Relaxed crystal structures

Tb2Rh3Ge (R-3m), relaxed in r2SCAN:
{"group": "R-3m", "cell": {"a": 5.573, "c": 11.789}, "sites": [["Tb", "6c", 0, 0, 0.3709], ["Rh", "9d", 0.5, 0, 0.5], ["Ge", "3a", 0, 0, 0]]}

NdRhGe2 (Cmcm), relaxed in r2SCAN:
{"group": "Cmcm", "cell": {"a": 4.33, "b": 17.005, "c": 4.347}, "sites": [["Nd", "4c", 0, 0.1077, 0.25], ["Rh", "4c", 0, 0.3194, 0.25], ["Ge", "4c", 0, 0.4597, 0.25], ["Ge", "4c", 0, 0.7494, 0.25]]}
